Relaxed crystal structures

Cd4Te3Se (P-43m), relaxed in HSE06+D3:
{"group": "P-43m", "cell": {"a": 6.347}, "sites": [["Cd", "4e", 0.241, 0.241, 0.241], ["Te", "3c", 0, 0.5, 0.5], ["Se", "1a", 0, 0, 0]]}

CsSmCdTe3 (Cmcm), relaxed in HSE06+D3:
{"group": "Cmcm", "cell": {"a": 4.465, "b": 16.329, "c": 11.719}, "sites": [["Cs", "4c", 0, 0.2519, 0.25], ["Sm", "4a", 0, 0, 0], ["Cd", "4c", 0, 0.541, 0.25], ["Te", "4c", 0, 0.933, 0.25], ["Te", "8f", 0, 0.3702, 0.5474]]}

KLaTe2 (R-3m), relaxed in HSE06+D3:
{"group": "R-3m", "cell": {"a": 4.608, "c": 23.775}, "sites": [["K", "3a", 0, 0, 0], ["La", "3b", 0, 0, 0.5], ["Te", "6c", 0, 0, 0.2415]]}

Cs2Ag2ZrTe4 (C222), relaxed in HSE06+D3:
{"group": "C222", "cell": {"a": 6.44, "b": 14.864, "c": 6.442}, "sites": [["Cs", "4k", 0.25, 0.25, 0.2601], ["Ag", "2a", 0, 0, 0], ["Ag", "2c", 0.5, 0, 0.5], ["Zr", "2b", 0, 0.5, 0], ["Te", "8l", 0.2444, 0.3921, 0.757]]}

CsSmZnTe3 (Cmcm), relaxed in HSE06+D3:
{"group": "Cmcm", "cell": {"a": 4.369, "b": 16.287, "c": 11.621}, "sites": [["Cs", "4c", 0, 0.2568, 0.25], ["Sm", "4a", 0, 0, 0], ["Zn", "4c", 0, 0.5416, 0.25], ["Te", "4c", 0, 0.9398, 0.25], ["Te", "8f", 0, 0.3715, 0.5584]]}

CsTbCdTe3 (Cmcm), relaxed in HSE06+D3:
{"group": "Cmcm", "cell": {"a": 4.429, "b": 16.295, "c": 11.607}, "sites": [["Cs", "4c", 0, 0.2514, 0.25], ["Tb", "4a", 0, 0, 0], ["Cd", "4c", 0, 0.5418, 0.25], ["Te", "4c", 0, 0.9336, 0.25], ["Te", "8f", 0, 0.3715, 0.5444]]}

K2ZnTe2 (Ibam), relaxed in HSE06+D3:
{"group": "Ibam", "cell": {"a": 7.113, "b": 13.718, "c": 6.779}, "sites": [["K", "8j", 0.18, 0.3589, 0], ["Zn", "4a", 0, 0, 0.25], ["Te", "8j", 0.1988, 0.1097, 0]]}

KAlTe2 (I4/mcm), relaxed in HSE06+D3:
{"group": "I4/mcm", "cell": {"a": 8.35, "c": 6.801}, "sites": [["K", "4a", 0, 0, 0.25], ["Al", "4b", 0, 0.5, 0.25], ["Te", "8h", 0.1689, 0.6689, 0]]}

CdAl2Te4 (I-4), relaxed in HSE06+D3:
{"group": "I-4", "cell": {"a": 6.082, "c": 11.617}, "sites": [["Cd", "2a", 0, 0, 0], ["Al", "2b", 0, 0, 0.5], ["Al", "2c", 0, 0.5, 0.25], ["Te", "8g", 0.2219, 0.2493, 0.6396]]}

Nd2TeS2 (P-3m1), relaxed in HSE06+D3:
{"group": "P-3m1", "cell": {"a": 4.577, "c": 7.609}, "sites": [["Nd", "2d", "1/3", "2/3", 0.2648], ["Te", "1a", 0, 0, 0], ["S", "2d", "1/3", "2/3", 0.6358]]}
